Relaxed point defects in Au6Si3Sn7P12 (R3)

Each is one defect in a periodic cell, named by the atoms that it adds and removes. Nearby atoms may have rearranged, and its site needn't be the most stable one. Unless it was free, the lattice is the bulk crystal's, which may come from another functional.

One Au vacancy (Au11P24Si6Sn14, charge -1), relaxed in r2SCAN+rVV10:
55
Lattice="-7.4661 -4.3105 6.0745 0 8.6211 6.0745 -7.4661 4.3105 -6.0745" pbc="T T T"
P -9.328 3.543 -2.352
P -5.833 3.085 -2.335
P -7.222 6.23 -2.292
Sn -9.293 7.483 -1.573
Sn -9.3 1.151 -1.516
Sn -3.808 4.32 -1.531
Au -1.491 0.889 -1.172
Au -7.469 11.324 -1.073
Sn -7.49 4.205 -0.508
P -5.749 1.077 0.699
P -11.179 4.281 0.726
P -5.582 7.533 0.703
P -9.174 7.403 0.914
P -9.1 1.367 0.963
P -3.967 4.184 0.961
Sn -3.242 1.681 1.229
Sn -11.744 1.756 1.228
Sn -7.425 9.31 1.22
Au -1.548 -0.598 1.26
Au -14.669 1.719 1.277
Au -6.13 11.931 1.292
Si -13.055 5.326 1.487
Au -8.989 5.182 1.871
Au -5.972 5.247 1.885
P -5.616 -1.092 3.734
P -4.023 2.156 3.724
P -11.092 2.382 3.708
P -7.324 8.443 3.693
P -13.128 5.418 3.761
P -3.698 8.576 3.763
P -9.162 -1.197 3.975
P -1.771 5.622 3.984
P -11.396 8.492 4.004
Au -6.226 3.328 4.055
Au -8.999 3.604 4.194
Sn -7.423 0.744 4.266
Sn -10.609 6 4.297
Au -7.328 6.014 4.273
Sn -4.359 6.075 4.307
Si -3.813 0.05 4.516
Si -13.008 3.275 4.505
Si -5.582 9.593 4.524
Au -5.97 -3.388 4.877
P -7.311 -0.177 6.736
P -5.82 3.087 6.701
P -9.324 3.501 6.72
P -7.236 6.256 6.782
P -11.42 6.458 6.788
P -3.614 6.686 6.774
Si -5.542 7.572 7.52
Sn -9.319 1.133 7.573
Sn -3.809 4.309 7.582
Si -11.235 4.352 7.561
Sn -9.263 7.542 7.55
Sn -7.474 4.222 8.468

One Sn vacancy (Au12P24Si6Sn13, charge -2), relaxed in r2SCAN+rVV10:
55
Lattice="-7.4661 -4.3105 6.0745 0 8.6211 6.0745 -7.4661 4.3105 -6.0745" pbc="T T T"
P -5.828 3.064 -2.385
P -9.326 3.483 -2.392
P -7.237 6.31 -2.328
Sn -3.821 4.309 -1.515
Sn -9.248 7.51 -1.389
Sn -7.485 4.257 -0.678
P -5.614 1.105 0.732
P -11.202 4.213 0.732
P -5.71 7.572 0.723
P -9.28 1.303 0.914
P -3.923 4.156 0.986
P -8.956 7.531 1.061
Au -1.543 -0.674 1.189
Au -14.82 1.742 1.241
Sn -11.89 1.708 1.221
Au -6.184 11.893 1.235
Sn -3.09 1.681 1.284
Si -5.531 -1.046 1.48
Si -13.046 5.308 1.492
Sn -11.158 8.569 1.497
Si -3.874 8.607 1.461
Au -9.022 5.213 1.764
Au -5.987 5.275 1.77
Au -7.474 2.712 1.879
P -7.271 8.465 3.55
P -11.117 2.359 3.675
P -5.605 -1.073 3.753
P -3.921 2.154 3.776
P -13.117 5.39 3.77
P -3.739 8.576 3.751
P -9.167 -1.185 3.974
P -1.781 5.626 4.031
P -11.368 8.505 3.99
Au -9.01 3.668 4.242
Sn -7.422 0.742 4.259
Au -6.152 3.364 4.268
Sn -10.625 6.013 4.303
Au -7.291 6.095 4.287
Sn -4.375 6.076 4.299
Si -3.778 0.032 4.528
Si -5.633 9.577 4.527
Sn -9.21 9.705 4.489
Si -12.989 3.246 4.574
Au -5.969 -3.381 4.835
Au -1.536 9.48 4.829
P -7.328 -0.138 6.734
P -5.782 3.099 6.751
P -9.344 3.53 6.757
P -7.236 6.275 6.803
P -11.494 6.424 6.779
P -3.631 6.661 6.757
Sn -9.313 1.149 7.614
Sn -9.325 7.48 7.557
Sn -7.462 4.248 8.482
Au -7.43 2.713 10.944

One Sn vacancy (Au12P24Si6Sn13, charge -4), loosely relaxed in r2SCAN+rVV10:
55
Lattice="-7.4661 -4.3105 6.0745 0 8.6211 6.0745 -7.4661 4.3105 -6.0745" pbc="T T T"
P -5.815 3.111 -2.41
P -9.36 3.518 -2.334
P -7.474 6.55 -2.183
Sn -3.782 4.323 -1.552
Sn -9.334 1.143 -1.51
Au -13.517 0.82 -1.124
Au -1.538 0.915 -1.067
Sn -7.478 4.404 -0.744
P -9.181 7.436 0.491
P -5.645 1.117 0.71
P -11.19 4.243 0.708
P -5.562 7.542 0.697
P -3.874 4.209 0.94
P -9.243 1.344 0.978
Sn -7.482 9.188 1.233
Au -6.356 11.76 1.199
Au -1.681 -0.585 1.294
Sn -11.882 1.759 1.287
Au -14.768 1.725 1.408
Sn -3.179 1.757 1.442
Si -5.549 -1.038 1.475
Si -13.031 5.31 1.48
Sn -11.155 8.559 1.485
Au -7.427 2.866 1.652
Au -8.979 5.346 1.709
Au -5.91 5.286 1.819
P -5.605 -1.143 3.749
P -11.063 2.4 3.733
P -13.075 5.389 3.737
P -7.328 8.428 3.742
P -3.714 8.593 3.759
P -3.808 2.214 3.9
P -9.158 -1.236 3.97
P -1.732 5.242 4.036
P -11.422 8.477 4.004
Au -6.05 3.235 4.138
Au -8.864 3.643 4.135
Sn -10.571 5.996 4.247
Sn -7.403 0.7 4.293
Au -7.068 5.986 4.308
Sn -4.2 6.039 4.277
Si -3.837 0.101 4.5
Si -13.028 3.231 4.48
Si -5.587 9.638 4.512
Au -0.279 6.917 4.938
P -5.788 3.096 6.74
P -9.309 3.554 6.724
P -7.311 -0.167 6.76
P -7.221 6.276 6.783
P -11.458 6.477 6.751
P -3.65 6.664 6.775
Si -11.235 4.379 7.555
Sn -9.287 7.503 7.551
Sn -9.263 1.181 7.668
Sn -7.457 4.221 8.514

One Si vacancy (Au12P24Si5Sn14, charge -2), relaxed in r2SCAN+rVV10:
55
Lattice="-7.4661 -4.3105 6.0745 0 8.6211 6.0745 -7.4661 4.3105 -6.0745" pbc="T T T"
P -5.885 3.161 -2.387
P -9.368 3.502 -2.343
Sn -8.692 7.03 -1.871
Sn -3.849 4.371 -1.576
P -5.632 7.554 -1.551
Sn -9.42 1.147 -1.514
Sn -7.514 4.4 -0.637
P -5.683 1.109 0.709
P -11.245 4.162 0.71
P -5.554 7.538 0.689
P -9.146 7.354 0.763
P -3.92 4.184 0.917
P -9.484 1.348 0.974
Sn -7.449 9.233 1.244
Au -6.311 11.871 1.237
Au -1.681 -0.591 1.276
Sn -12.186 1.698 1.294
Sn -3.204 1.722 1.348
Au -0.119 1.776 1.326
Si -13.051 5.273 1.506
Au -7.525 2.651 1.636
Au -9.002 5.184 1.849
Au -5.926 5.177 1.906
P -5.627 -1.128 3.703
P -11.192 2.46 3.72
P -7.365 8.486 3.747
P -3.876 2.18 3.829
P -13.029 5.363 3.793
P -3.745 8.611 3.761
P -9.217 -1.18 3.938
P -11.454 8.449 3.934
P -1.774 5.344 3.999
Au -6.149 3.241 4.142
Au -8.979 3.498 4.189
Sn -4.311 6.054 4.245
Sn -7.418 0.701 4.259
Sn -10.538 6.014 4.254
Au -7.225 6.002 4.268
Si -3.843 0.046 4.502
Si -5.609 9.683 4.511
Au -1.56 9.481 4.831
Au -0.242 6.88 5.031
P -7.353 -0.184 6.747
P -5.819 3.04 6.721
P -9.331 3.529 6.719
P -11.465 6.472 6.739
P -3.659 6.668 6.724
P -7.253 6.283 6.755
Sn -3.749 4.254 7.497
Sn -9.313 7.522 7.52
Si -5.565 7.582 7.51
Sn -9.313 1.169 7.606
Si -11.246 4.39 7.558
Sn -7.47 4.232 8.461
Au -6.113 5.069 10.888

One Si vacancy (Au12P24Si5Sn14, charge -4), loosely relaxed in r2SCAN+rVV10:
55
Lattice="-7.4661 -4.3105 6.0745 0 8.6211 6.0745 -7.4661 4.3105 -6.0745" pbc="T T T"
P -5.783 3.069 -2.36
P -9.355 3.544 -2.409
P -6.883 6.543 -2.2
Sn -9.17 7.4 -1.592
Sn -9.333 1.179 -1.543
Au -13.361 0.92 -1.024
Sn -7.463 4.4 -0.812
P -5.625 1.12 0.749
P -11.232 4.317 0.718
P -5.554 7.494 0.729
P -9.248 1.364 0.935
P -3.909 4.159 0.924
P -9.176 7.416 0.942
Au -1.451 -0.798 1.132
Au -6.126 11.86 1.241
Sn -3.066 1.684 1.281
Sn -11.826 1.807 1.292
Sn -7.335 9.218 1.274
Au -14.739 1.73 1.437
Si -5.554 -1.026 1.49
Au -7.36 2.886 1.503
Si -3.853 8.596 1.573
Au -9.013 5.178 1.892
Au -5.911 5.354 1.858
P -3.994 2.188 3.745
P -11.373 2.381 3.749
P -13.173 5.403 3.697
P -5.602 -1.11 3.768
P -7.35 8.475 3.764
P -3.688 8.586 3.858
P -9.142 -1.258 3.96
P -1.821 5.578 4.011
P -11.382 8.448 4.028
Au -9.144 3.338 4.125
Au -6.286 3.294 4.096
Sn -7.456 0.706 4.297
Sn -10.717 5.885 4.262
Au -7.449 5.977 4.281
Sn -4.399 6.068 4.306
Sn -11.231 0.042 4.495
Si -3.814 0.078 4.508
Si -5.585 9.616 4.562
Au -14.815 6.952 4.812
Au -8.871 -3.478 4.903
P -5.818 3.167 6.608
P -9.377 3.52 6.744
P -7.322 -0.126 6.767
P -7.245 6.318 6.759
P -11.429 6.386 6.781
P -3.654 6.683 6.782
Sn -9.304 7.526 7.543
Si -5.616 1.123 7.579
Sn -9.32 1.16 7.6
Sn -3.814 4.307 7.606
Sn -7.469 4.246 8.431

One P vacancy (Au12P23Si6Sn14, charge +1), relaxed in r2SCAN+rVV10:
55
Lattice="-7.4661 -4.3105 6.0745 0 8.6211 6.0745 -7.4661 4.3105 -6.0745" pbc="T T T"
Au -7.241 5.737 -4.735
P -5.836 3.111 -2.351
P -7.26 6.317 -2.366
P -9.36 3.547 -2.333
Sn -9.325 1.164 -1.524
Sn -3.809 4.323 -1.508
Au -13.4 0.94 -1.132
Au -1.468 0.885 -1.122
Sn -7.486 4.291 -0.601
P -5.633 1.136 0.722
P -5.607 7.494 0.706
P -11.309 4.389 0.761
P -9.192 7.394 0.898
P -9.324 1.333 0.964
P -3.752 4.222 0.976
Au -1.564 -0.842 1.217
Sn -3.12 1.694 1.234
Sn -11.886 1.886 1.241
Sn -7.45 9.257 1.247
Au -6.133 11.68 1.259
Si -5.57 -0.997 1.492
Au -8.942 5.171 1.819
Au -5.886 5.157 1.824
Au -7.47 2.611 1.915
P -3.978 2.156 3.697
P -11.124 2.389 3.707
P -7.334 8.464 3.728
P -3.71 8.608 3.743
P -5.679 -1.023 3.821
P -13.098 5.451 3.8
P -1.744 5.634 3.79
P -9.171 -1.197 3.987
P -11.402 8.503 3.982
Au -9.018 3.698 4.25
Sn -4.328 6.104 4.201
Au -6.104 3.348 4.292
Sn -10.601 6.018 4.272
Au -7.212 6.035 4.267
Sn -7.547 0.827 4.381
Sn -1.844 3.239 4.48
Si -13.022 3.295 4.507
Si -5.589 9.636 4.524
Si -3.836 0.08 4.555
Au -0.003 6.957 4.902
P -9.309 3.51 6.719
P -3.686 6.69 6.725
P -5.868 3.106 6.779
P -7.24 6.318 6.778
P -11.412 6.422 6.756
Sn -8.871 1.02 7.301
Si -11.241 4.31 7.537
Si -5.767 1.009 7.608
Sn -3.824 4.315 7.559
Sn -9.298 7.505 7.578
Sn -7.522 4.302 8.47

One P vacancy (Au12P23Si6Sn14, charge -1), relaxed in r2SCAN+rVV10:
55
Lattice="-7.4661 -4.3105 6.0745 0 8.6211 6.0745 -7.4661 4.3105 -6.0745" pbc="T T T"
P -9.388 3.469 -2.483
P -5.803 3.077 -2.372
P -7.209 6.273 -2.345
Sn -3.783 4.324 -1.552
Sn -9.283 7.498 -1.548
Au -7.488 11.276 -1.137
Sn -9.403 1.278 -0.986
Sn -7.568 4.178 -0.733
P -5.71 1.072 0.718
P -11.179 4.288 0.68
P -5.602 7.562 0.702
P -3.962 4.237 0.943
P -9.179 7.369 0.947
Sn -11.74 1.762 1.065
Au -1.578 -0.509 1.174
Sn -3.221 1.751 1.238
Au -14.551 1.644 1.261
Sn -7.48 9.279 1.342
Au -6.24 11.768 1.276
Sn -9.249 -0.811 1.368
Si -13.022 5.325 1.484
Au -8.904 5.064 1.73
Au -7.19 2.73 1.796
Au -5.99 5.36 1.813
P -11.066 2.359 3.624
P -5.612 -1.095 3.739
P -3.996 2.173 3.728
P -13.079 5.412 3.751
P -7.443 8.494 3.838
P -3.747 8.556 3.781
P -9.179 -1.209 3.905
P -1.8 5.622 3.983
Au -8.926 3.46 4.124
P -11.345 8.501 4.07
Sn -7.443 0.673 4.284
Au -6.154 3.312 4.339
Au -7.318 6.028 4.321
Sn -4.399 6.051 4.309
Sn -10.57 6.005 4.355
Si -3.787 0.058 4.459
Si -12.977 3.279 4.477
Si -5.633 9.599 4.518
P -9.325 3.508 6.709
P -7.277 -0.187 6.753
P -5.795 3.116 6.792
P -7.294 6.259 6.821
P -11.398 6.462 6.826
P -3.641 6.702 6.752
Si -5.578 7.539 7.537
Sn -9.289 1.139 7.568
Si -11.242 4.37 7.568
Sn -3.774 4.349 7.67
Sn -7.479 4.252 8.469
Au -8.982 5.177 10.856
Au -6.013 5.168 10.885

One P vacancy (Au12P23Si6Sn14, charge -3), relaxed in r2SCAN+rVV10:
55
Lattice="-7.4661 -4.3105 6.0745 0 8.6211 6.0745 -7.4661 4.3105 -6.0745" pbc="T T T"
P -9.415 3.507 -2.49
P -5.848 3.075 -2.386
P -7.234 6.305 -2.377
Sn -9.325 7.481 -1.556
Sn -3.824 4.285 -1.52
Sn -9.188 1.329 -0.906
Sn -7.603 4.229 -0.725
P -5.729 1.08 0.687
P -11.196 4.237 0.688
P -5.617 7.565 0.682
P -9.185 7.369 0.938
P -3.961 4.204 0.969
Sn -11.658 1.665 1.144
Au -1.478 -0.626 1.17
Au -14.417 1.693 1.24
Sn -3.202 1.685 1.248
Au -6.094 11.858 1.214
Sn -7.491 9.323 1.277
Sn -9.35 -0.714 1.411
Si -13.018 5.33 1.476
Sn -11.221 8.671 1.642
Au -7.221 2.716 1.823
Au -8.956 5.075 1.788
Au -6.008 5.333 1.769
P -5.624 -1.11 3.723
P -4.046 2.158 3.74
P -11.132 2.329 3.665
P -13.06 5.441 3.744
P -7.456 8.488 3.739
P -3.757 8.564 3.759
P -9.211 -1.251 3.935
P -1.83 5.615 3.976
Au -8.943 3.387 4.123
P -11.231 8.559 4.13
Sn -7.482 0.642 4.276
Sn -10.531 6.022 4.322
Au -7.324 6.053 4.311
Sn -4.432 6.064 4.294
Au -6.156 3.337 4.361
Si -3.809 0.038 4.468
Si -13.005 3.297 4.474
Si -5.663 9.586 4.477
Au -0.008 6.954 4.91
P -9.339 3.516 6.695
P -3.677 6.701 6.746
P -7.291 -0.185 6.766
P -5.784 3.14 6.816
P -7.369 6.304 6.834
P -11.369 6.435 6.792
Si -11.253 4.35 7.545
Si -5.614 7.551 7.525
Sn -9.298 1.145 7.561
Sn -7.486 4.271 8.477
Au -8.926 5.166 10.929
Au -5.941 5.151 10.875

One interstitial Au atom (Au13P24Si6Sn14, charge +1), loosely relaxed in r2SCAN+rVV10:
57
Lattice="-7.4661 -4.3105 6.0745 0 8.6211 6.0745 -7.4661 4.3105 -6.0745" pbc="T T T"
P -9.242 3.61 -2.353
P -5.767 3.14 -2.34
P -7.158 6.353 -2.158
Sn -9.25 7.572 -1.551
Sn -9.24 1.238 -1.533
Au -7.272 10.738 -1.097
Sn -7.41 4.264 -0.573
P -5.518 1.186 0.706
P -11.131 4.328 0.709
P -5.474 7.469 0.694
P -9.25 1.414 0.934
P -3.837 4.15 0.932
P -9.165 7.348 0.923
Sn -2.894 1.672 1.162
Sn -11.88 1.845 1.186
Sn -7.376 9.103 1.309
Sn -9.244 -1.018 1.434
Si -5.511 -0.951 1.405
Au -6.048 11.526 1.385
Au -8.969 11.605 1.394
Si -12.948 5.452 1.462
Au -14.773 2.309 1.617
Au -8.879 5.127 1.829
Au -5.895 5.184 1.826
Au -7.335 2.625 1.858
P -3.869 2.224 3.642
P -5.53 -0.846 3.667
P -11.05 2.428 3.657
P -12.934 5.455 3.737
P -3.85 8.517 3.668
P -7.301 8.455 3.793
P -9.094 -0.992 3.906
P -11.181 8.439 3.948
P -1.821 5.681 3.963
Sn -7.368 0.89 4.221
Au -8.88 3.521 4.233
Au -5.977 3.419 4.267
Sn -10.399 5.963 4.279
Au -7.318 6.029 4.284
Sn -4.423 6.012 4.252
Au -1.998 9.677 4.407
Au -5.458 -3.031 4.461
Sn -11.228 0.094 4.531
Si -3.695 0.173 4.51
Si -12.897 3.331 4.519
Si -5.58 9.671 4.531
Au -7.443 -3.967 5.946
P -7.262 0.099 6.679
P -5.771 3.215 6.741
P -9.246 3.584 6.722
P -11.341 6.479 6.717
P -3.665 6.687 6.675
P -7.203 6.338 6.795
Si -11.199 4.381 7.491
Sn -9.306 1.238 7.563
Sn -3.737 4.356 7.565
Sn -7.427 4.354 8.55

One interstitial Au atom (Au13P24Si6Sn14, charge +3), loosely relaxed in r2SCAN+rVV10:
57
Lattice="-7.4661 -4.3105 6.0745 0 8.6211 6.0745 -7.4661 4.3105 -6.0745" pbc="T T T"
P -9.306 3.597 -2.394
P -5.826 3.102 -2.262
P -7.216 6.319 -2.315
Sn -9.278 1.224 -1.562
Sn -9.269 7.554 -1.582
Au -7.546 11.083 -0.916
Sn -7.481 4.317 -0.606
P -5.692 1.159 0.701
P -11.16 4.351 0.725
P -5.579 7.502 0.679
P -9.237 1.376 0.925
P -3.908 4.224 0.928
P -9.23 7.448 0.908
Au -1.751 -0.519 1.219
Sn -3.217 1.757 1.24
Sn -11.758 1.886 1.275
Sn -7.406 9.181 1.274
Si -5.593 -0.975 1.381
Au -14.649 1.729 1.363
Si -13.032 5.394 1.49
Au -6.547 11.702 1.584
Au -8.97 5.184 1.787
Au -5.972 5.235 1.806
Au -7.432 2.711 1.88
P -5.589 -0.816 3.632
P -3.944 2.215 3.715
P -11.087 2.386 3.71
P -7.35 8.443 3.744
P -3.856 8.538 3.7
P -13.062 5.453 3.76
P -9.084 -1.12 3.918
P -11.225 8.419 3.934
P -1.842 5.668 3.968
Sn -7.42 0.946 4.236
Sn -10.49 5.944 4.245
Sn -4.445 6.042 4.244
Au -6.029 3.421 4.282
Au -8.965 3.549 4.264
Au -7.326 6.028 4.275
Sn -11.233 0.016 4.52
Si -3.747 0.137 4.524
Si -12.983 3.307 4.488
Si -5.638 9.63 4.54
Au -6.969 -2.425 4.661
Au -1.918 9.405 4.74
Au -12.815 8.634 5.617
P -7.285 -0.073 6.703
P -9.322 3.579 6.741
P -11.433 6.514 6.728
P -3.695 6.74 6.673
P -5.861 3.169 6.759
P -7.263 6.289 6.757
Si -11.28 4.393 7.504
Sn -9.282 7.549 7.509
Sn -9.291 1.201 7.561
Sn -3.849 4.403 7.55
Sn -7.522 4.28 8.521

One interstitial Au atom (Au13P24Si6Sn14, charge -1), loosely relaxed in r2SCAN+rVV10:
57
Lattice="-7.4661 -4.3105 6.0745 0 8.6211 6.0745 -7.4661 4.3105 -6.0745" pbc="T T T"
Au -6.016 3.458 -4.858
P -5.821 3.206 -2.373
P -9.315 3.565 -2.371
P -7.24 6.323 -2.254
Si -5.58 1.118 -1.576
Sn -9.412 1.222 -1.53
Sn -3.846 4.425 -1.5
Sn -7.509 4.267 -0.531
P -5.64 1.153 0.706
P -11.376 4.188 0.651
P -5.708 7.736 0.679
P -9.235 7.765 0.875
P -9.343 1.345 0.952
P -3.97 4.229 0.986
Sn -7.458 9.687 1.122
Au -1.473 -0.688 1.222
Sn -3.101 1.731 1.195
Au -14.871 1.74 1.266
Sn -11.952 1.702 1.312
Si -5.528 -0.963 1.486
Au -9.333 4.774 1.604
Au -7.393 2.345 1.977
Au -5.863 4.81 2.241
Au -7.812 6.712 2.486
P -7.371 8.802 3.604
P -5.57 -1.174 3.737
P -3.928 2.088 3.687
P -11.15 2.467 3.729
P -3.78 8.627 3.712
P -13.08 5.5 3.753
P -9.259 -1.222 3.985
P -1.795 5.682 3.967
P -11.419 8.452 3.992
Sn -10.451 5.929 4.173
Au -8.846 3.216 4.257
Sn -4.359 6.126 4.326
Sn -7.426 0.521 4.373
Au -6.053 2.897 4.41
Si -3.796 0.012 4.459
Sn -1.845 3.235 4.502
Si -13.04 3.392 4.529
Au -7.05 5.512 4.724
Au -6.007 -3.398 4.9
Au -1.504 9.474 4.87
P -9.42 3.575 6.685
P -11.408 6.517 6.673
P -5.886 3.096 6.793
P -3.639 6.807 6.775
P -7.408 -0.172 6.859
P -7.238 6.355 6.884
Si -11.336 4.443 7.503
Si -5.669 1.027 7.603
Sn -9.377 1.24 7.58
Sn -3.923 4.443 7.591
Sn -9.34 7.545 7.563
Sn -7.589 4.276 8.489
Au -7.403 2.699 10.923

One interstitial Au atom (Au13P24Si6Sn14, charge -3), loosely relaxed in r2SCAN+rVV10:
57
Lattice="-7.4661 -4.3105 6.0745 0 8.6211 6.0745 -7.4661 4.3105 -6.0745" pbc="T T T"
P -5.867 3.169 -2.383
P -9.462 3.557 -2.351
P -7.288 6.274 -2.334
Sn -3.824 4.333 -1.527
Sn -9.357 7.368 -1.392
Au -7.419 11.217 -1.136
Sn -6.845 4.554 -0.322
Au -9.298 4.023 0.185
P -11.627 4.054 0.492
P -5.647 1.252 0.685
P -5.543 7.58 0.664
P -9.425 1.255 0.839
P -3.731 4.249 0.992
Sn -12.074 1.548 1.136
Au -14.882 1.648 1.137
P -9.08 7.195 1.108
Au -1.449 -0.745 1.182
Sn -3.066 1.721 1.266
Sn -7.439 9.268 1.25
Au -6.077 11.899 1.254
Si -5.549 -0.897 1.439
Au -7.551 2.396 1.923
Au -5.567 5.237 2.19
Au -8.447 5.244 2.377
P -5.791 -1.131 3.629
P -11.245 2.335 3.569
P -4.041 2.13 3.721
P -13.103 5.432 3.721
P -7.29 8.506 3.743
P -3.721 8.695 3.706
P -11.42 8.442 3.767
P -9.236 -1.256 3.948
P -1.739 5.522 4.075
Au -9.136 3.288 4.245
Sn -10.555 5.947 4.19
Si -4.017 -0.031 4.343
Sn -7.549 0.653 4.315
Au -6.255 3.225 4.272
Sn -4.194 6.216 4.426
Sn -9.379 9.757 4.418
Si -13.069 3.295 4.454
Au -6.945 6.08 4.459
Si -5.603 9.729 4.5
P -5.911 3.032 6.707
P -9.374 3.631 6.673
P -11.43 6.503 6.667
P -7.418 -0.255 6.786
P -7.18 6.36 6.788
P -3.6 6.837 6.884
Sn -3.764 4.269 7.302
Si -5.738 0.982 7.548
Si -11.279 4.448 7.484
Sn -9.308 7.478 7.528
Sn -9.175 1.287 7.657
Sn -7.488 4.264 8.41
Au -6.006 5.119 10.793
Au -8.935 5.063 10.854

One interstitial Au atom (Au13P24Si6Sn14, charge +2, atomic moments summing to 0.7 μB), loosely relaxed in r2SCAN+rVV10:
57
Lattice="-7.4661 -4.3105 6.0745 0 8.6211 6.0745 -7.4661 4.3105 -6.0745" pbc="T T T"
P -9.315 3.596 -2.399
P -5.831 3.102 -2.261
P -7.209 6.314 -2.311
Sn -9.275 1.228 -1.556
Sn -9.268 7.549 -1.576
Au -7.53 11.112 -0.933
Sn -7.492 4.308 -0.606
P -5.686 1.157 0.696
P -11.167 4.353 0.717
P -5.578 7.503 0.678
P -9.223 1.372 0.932
P -3.909 4.23 0.915
P -9.225 7.433 0.916
Au -1.753 -0.526 1.215
Sn -3.207 1.764 1.228
Sn -11.748 1.887 1.28
Sn -7.412 9.19 1.267
Si -5.592 -0.976 1.381
Au -14.661 1.739 1.357
Au -6.547 11.725 1.587
Au -8.961 5.184 1.795
Au -5.967 5.24 1.803
Au -7.421 2.721 1.882
P -5.59 -0.817 3.629
P -3.946 2.217 3.711
P -11.079 2.409 3.718
P -7.351 8.442 3.742
P -3.859 8.524 3.7
P -13.079 5.462 3.759
P -9.099 -1.139 3.932
P -11.225 8.426 3.941
P -1.832 5.666 3.972
Sn -7.444 0.932 4.246
Au -6.04 3.427 4.273
Au -8.95 3.585 4.255
Sn -10.507 5.946 4.255
Au -7.325 6.039 4.268
Sn -4.437 6.025 4.253
Sn -11.237 0.025 4.5
Si -3.755 0.135 4.518
Si -12.983 3.315 4.488
Si -5.639 9.626 4.535
Au -6.972 -2.422 4.653
Au -1.912 9.392 4.732
Au -12.812 8.643 5.626
P -7.289 -0.096 6.714
P -9.318 3.569 6.737
P -11.434 6.503 6.737
P -3.693 6.735 6.684
P -5.859 3.159 6.751
P -7.262 6.293 6.756
Si -11.271 4.383 7.506
Sn -9.287 7.543 7.523
Si -5.576 1.075 7.563
Sn -9.287 1.194 7.563
Sn -3.847 4.391 7.552
Sn -7.518 4.278 8.524

One interstitial Sn atom (Au12P24Si6Sn15, charge +2), loosely relaxed in r2SCAN+rVV10:
57
Lattice="-7.4661 -4.3105 6.0745 0 8.6211 6.0745 -7.4661 4.3105 -6.0745" pbc="T T T"
P -9.305 3.544 -2.365
P -5.837 3.116 -2.324
P -7.225 6.295 -2.171
Sn -9.346 1.185 -1.49
Sn -3.792 4.345 -1.545
Sn -9.311 7.531 -1.547
Au -7.39 10.636 -1.02
Sn -7.486 4.225 -0.574
P -5.56 1.166 0.711
P -11.148 4.349 0.738
P -5.548 7.403 0.696
P -3.876 4.119 0.933
P -9.239 7.304 0.937
P -9.292 1.386 0.975
Sn -2.948 1.658 1.188
Sn -11.876 1.878 1.237
Au -9.021 11.486 1.333
Si -5.575 -0.959 1.434
Sn -7.44 9.014 1.354
Au -6.144 11.469 1.402
Sn -9.331 -1.046 1.522
Si -12.971 5.467 1.497
Au -14.778 2.32 1.601
Au -5.93 5.129 1.837
Au -7.365 2.582 1.858
Au -8.89 5.091 1.868
P -3.925 2.2 3.643
P -4.043 8.484 3.615
P -5.559 -0.816 3.689
P -11.091 2.396 3.703
P -13 5.414 3.781
P -7.416 8.409 3.837
P -9.128 -1.142 4.003
P -1.918 5.633 3.97
P -11.282 8.361 3.987
Sn -7.459 0.86 4.239
Au -5.993 3.396 4.297
Au -8.909 3.473 4.262
Sn -10.451 5.905 4.311
Au -7.383 5.993 4.347
Sn -4.51 5.992 4.258
Au -5.457 -2.987 4.515
Si -3.723 0.175 4.53
Si -12.965 3.273 4.527
Au -2.117 9.418 4.47
Si -5.704 9.641 4.538
Sn -7.479 -3.946 5.925
P -7.285 0.139 6.718
P -11.412 6.454 6.732
P -3.757 6.649 6.691
P -5.84 3.205 6.765
P -9.311 3.572 6.755
P -7.283 6.337 6.845
Si -11.301 4.34 7.473
Sn -9.363 1.221 7.574
Sn -3.808 4.327 7.597
Sn -7.481 4.334 8.551

One interstitial Sn atom (Au12P24Si6Sn15, charge +4), loosely relaxed in r2SCAN+rVV10:
57
Lattice="-7.4661 -4.3105 6.0745 0 8.6211 6.0745 -7.4661 4.3105 -6.0745" pbc="T T T"
P -5.829 3.174 -2.384
P -9.309 3.54 -2.41
P -7.282 6.316 -2.338
Sn -9.384 1.202 -1.571
Sn -3.793 4.304 -1.56
Sn -7.494 4.319 -0.658
P -11.358 4.147 0.643
P -5.615 7.784 0.608
P -5.56 1.09 0.699
P -9.361 1.331 0.903
P -3.758 4.015 0.905
P -9.154 7.663 0.852
Sn -7.433 9.556 1.128
Au -1.494 -0.832 1.18
Sn -3.01 1.554 1.235
Sn -11.959 1.654 1.203
Au -6.013 12.018 1.229
Au -14.848 1.665 1.253
Au -9.531 5.39 1.336
Au -5.421 5.577 1.301
Si -5.498 -1.037 1.485
Au -7.366 2.053 1.998
Sn -7.427 4.725 2.882
P -11.205 2.335 3.628
P -7.334 8.73 3.578
P -5.534 -1.228 3.737
P -3.946 2.109 3.665
P -13.068 5.461 3.729
P -3.728 8.608 3.736
P -1.858 5.677 3.947
P -9.214 -1.31 3.951
P -11.386 8.444 3.954
Sn -10.512 5.999 4.21
Sn -4.434 6.138 4.228
Sn -7.405 0.392 4.361
Au -8.995 2.894 4.378
Au -6.134 2.857 4.405
Si -13.051 3.327 4.425
Si -3.793 0.015 4.451
Sn -1.86 3.253 4.459
Si -5.547 9.726 4.493
Au -7.391 6.692 4.709
Au -14.878 6.886 4.848
Au -1.51 9.388 4.831
Au -13.442 9.43 4.87
P -9.311 3.548 6.729
P -11.393 6.495 6.678
P -3.654 6.696 6.677
P -7.354 -0.232 6.825
P -5.836 3.095 6.758
P -7.229 6.264 6.978
Si -11.219 4.442 7.536
Si -5.64 1.006 7.558
Sn -9.296 1.174 7.561
Sn -3.847 4.377 7.559
Sn -9.312 7.535 7.552
Sn -7.498 4.18 8.532
